Crystal record: Ca3SO6 (R-3)

Ca3SO6 was modelled from Ba3SeO6 (R-3; itself a constructed crystal) by replacing Ba by Ca, then replacing Se by S.

We optimised the atoms and lattice with plane-wave r2SCAN in VASP, keeping the symmetry. We then ran RPA@r2SCAN (VASP) on the result. For comparison we relaxed it with the hybrid HSE06 (VASP) and PBEsol (GPAW).

Computing times, on virtual CPUs of a shared Intel Xeon server
Method | k-points | One run
r2SCAN (VASP) | 6×6×6 | not given
PBEsol (GPAW) | 6×6×6 | 5.5 min on 2 CPUs
LAK (VASP) | 6×6×6 | not given
TASK (GPAW) | 6×6×6 | 9.8 min on 2 CPUs
HSE06 (VASP) | 3×3×3 | not given
RPA@r2SCAN (VASP) | n/a | not given
One run is the wall time to compute the 10-atom cell from scratch, at fixed geometry with those k-points, plus any analysis of its bands, orbitals and charges, which differs between methods. Semilocal runs correct the energies, forces and stresses of HSE06 (VASP) for a coarse k-mesh, and a single run's time leaves them out. The RPA's time for a cell covers about twenty starts of its program, on the primitive cell and several k-meshes, which count as one run.

The formation energy's elemental references include the S8 molecule. The RPA's numerical error is about 5 meV per atom in a crystal with a clear gap and 15 in one without, or at times three times that, so it doesn't resolve smaller differences. The HSE06 k-mesh is coarse, which can put its gap about 0.05 eV off.

The crystal is trigonal, R-3 (No. 148, hexagonal axes), with a = 5.497 Å, c = 12.924 Å. Its sites are O 18f (0.2653, 0.3903, 0.0918); S 3b (0, 0, 1/2); Ca 3a (0, 0, 0), 6c (0, 0, 0.2577). Ca has 6 O at 2.24 to 2.56 Å; S has 6 O at 1.68 Å.

At 0 K, PBEsol finds no imaginary vibration at the zone centre.

Property | Method and value
Band gap (eV) | r2SCAN gives 4.64, HSE06 gives 6.18, PBEsol gives 3.98
Formation energy (eV/atom) | r2SCAN gives −2.457, HSE06 gives −2.305, PBEsol gives −2.334, RPA@r2SCAN gives −2.422
Volume per atom (Å³) | r2SCAN gives 11.27, HSE06 gives 11.19, PBEsol gives 11.16
Bulk modulus (GPa) | r2SCAN gives 142, PBEsol gives 137
Harmonic-mean electron mass (m_e) | r2SCAN gives 0.897, HSE06 gives 0.874, PBEsol gives 0.932
Shear modulus (GPa) | r2SCAN gives 55, PBEsol gives 54

In r2SCAN the gap is nearly direct; the valence edge is mainly O p; the conduction edge is mainly Ca d, O p and S s.